Relaxed crystal structures

LuYO3 (P63/mmc), relaxed in r2SCAN:
{"group": "P6_3/mmc", "cell": {"a": 3.648, "c": 12.694}, "sites": [["Lu", "2c", "1/3", "2/3", 0.25], ["Y", "2a", 0, 0, 0], ["O", "2b", 0, 0, 0.25], ["O", "4f", "1/3", "2/3", 0.0782]]}

LuBi3O6 (P31c), relaxed in r2SCAN:
{"group": "P31c", "cell": {"a": 7.519, "c": 6.161}, "sites": [["Lu", "2b", "1/3", "2/3", 0.62], ["Bi", "6c", 0.204, 0.8496, 0.1039], ["O", "6c", 0.1252, 0.853, 0.5041], ["O", "6c", 0.4966, 0.5691, 0.8223]]}

LuBi3O6 (Pc), relaxed in r2SCAN:
{"group": "Pc", "cell": {"a": 5.733, "b": 8.194, "c": 7.069, "beta": 110.25}, "sites": [["Lu", "2a", 0.01, 0.7823, 0.755], ["Bi", "2a", 0.9454, 0.7144, 0.2098], ["Bi", "2a", 0.5097, 0.9466, 0.3541], ["Bi", "2a", 0.4534, 0.5657, 0.6279], ["O", "2a", 0.7919, 0.0224, 0.7046], ["O", "2a", 0.1824, 0.4639, 0.2825], ["O", "2a", 0.2215, 0.8151, 0.0905], ["O", "2a", 0.7312, 0.6972, 0.8742], ["O", "2a", 0.2438, 0.7876, 0.5409], ["O", "2a", 0.698, 0.7277, 0.4638]]}

LuSb3O6 (Pc), relaxed in r2SCAN:
{"group": "Pc", "cell": {"a": 5.487, "b": 8.413, "c": 7.037, "beta": 111.15}, "sites": [["Lu", "2a", 0.01, 0.8031, 0.755], ["Sb", "2a", 0.8966, 0.7239, 0.1938], ["Sb", "2a", 0.4648, 0.9303, 0.3471], ["Sb", "2a", 0.4401, 0.5918, 0.6436], ["O", "2a", 0.7586, 0.0484, 0.7054], ["O", "2a", 0.1813, 0.4258, 0.2772], ["O", "2a", 0.1897, 0.8147, 0.1055], ["O", "2a", 0.7065, 0.7245, 0.8683], ["O", "2a", 0.2264, 0.7912, 0.5122], ["O", "2a", 0.6836, 0.7506, 0.471]]}

Pb3Lu2O6 (R-3c), relaxed in r2SCAN:
{"group": "R-3c", "cell": {"a": 10.363, "c": 11.78}, "sites": [["Lu", "6a", 0, 0, 0.25], ["Lu", "6b", 0, 0, 0], ["Pb", "18e", 0.3256, 0, 0.25], ["O", "36f", 0.1767, 0.0364, 0.1253]]}

LuBi3O6 (P2/c), relaxed in r2SCAN:
{"group": "P2/c", "cell": {"a": 11.383, "b": 5.437, "c": 5.499, "beta": 96.33}, "sites": [["Lu", "2e", 0, 0.2647, 0.25], ["Bi", "2f", 0.5, 0.1783, 0.25], ["Bi", "4g", 0.218, 0.7593, 0.2956], ["O", "4g", 0.1199, 0.0107, 0.0447], ["O", "4g", 0.1182, 0.5133, 0.0273], ["O", "4g", 0.389, -0.0731, 0.0478]]}

LuBi3O6 (R3), relaxed in r2SCAN:
{"group": "R3", "cell": {"a": 6.124, "c": 14.47}, "sites": [["Lu", "3a", 0, 0, 0.352], ["Bi", "3a", 0, 0, 0.1333], ["Bi", "3a", 0, 0, 0.6317], ["Bi", "3a", 0, 0, 0.8548], ["O", "9b", 0.2602, 0.0033, 0.2383], ["O", "9b", 0.7626, 0.0573, 0.7422]]}

LuBi3O6 (R3), relaxed in HSEsol:
{"group": "R3", "cell": {"a": 6.083, "c": 14.258}, "sites": [["Lu", "3a", 0, 0, 0.352], ["Bi", "3a", 0, 0, 0.1329], ["Bi", "3a", 0, 0, 0.6316], ["Bi", "3a", 0, 0, 0.8548], ["O", "9b", 0.2589, 0.0024, 0.2372], ["O", "9b", 0.7651, 0.0566, 0.742]]}

LuBi3O6 (P21/c), relaxed in r2SCAN:
{"group": "P2_1/n", "cell": {"a": 5.767, "b": 6.303, "c": 8.437, "beta": 89.51}, "sites": [["Lu", "2b", 0.5, 0, 0], ["Bi", "2c", 0, 0.5, 0], ["Bi", "4e", 0.9868, 0.0303, 0.2471], ["O", "4e", 0.1538, 0.4413, 0.2594], ["O", "4e", 0.6495, 0.3106, 0.0731], ["O", "4e", 0.6692, 0.3323, 0.4362]]}

LuBi3O6 (P1), relaxed in r2SCAN:
{"group": "P1", "cell": {"a": 12.176, "b": 5.997, "c": 5.99, "alpha": 60.84, "beta": 60.24, "gamma": 61.71}, "sites": [["Lu", "1a", 0.176, 0.352, 0.352], ["Lu", "1a", 0.6699, 0.3314, 0.3505], ["Bi", "1a", 0.071, 0.1137, 0.1474], ["Bi", "1a", 0.5669, 0.1152, 0.1209], ["Bi", "1a", 0.3149, 0.6318, 0.6201], ["Bi", "1a", 0.8094, 0.6138, 0.6448], ["Bi", "1a", 0.4247, 0.8616, 0.8334], ["Bi", "1a", 0.9304, 0.8236, 0.8661], ["O", "1a", 0.2595, 0.0008, 0.1912], ["O", "1a", 0.1022, 0.5108, 0.0017], ["O", "1a", 0.0062, 0.1887, 0.5205], ["O", "1a", 0.26, 0.0419, 0.6699], ["O", "1a", 0.3368, 0.5138, 0.0159], ["O", "1a", 0.0321, 0.6826, 0.5096], ["O", "1a", 0.7242, 0.9534, 0.2716], ["O", "1a", 0.6333, 0.4766, 0.9537], ["O", "1a", 0.4755, 0.2543, 0.4883], ["O", "1a", 0.7405, 0.0145, 0.6921], ["O", "1a", 0.8412, 0.4758, 0.0406], ["O", "1a", 0.5141, 0.6857, 0.4708]]}
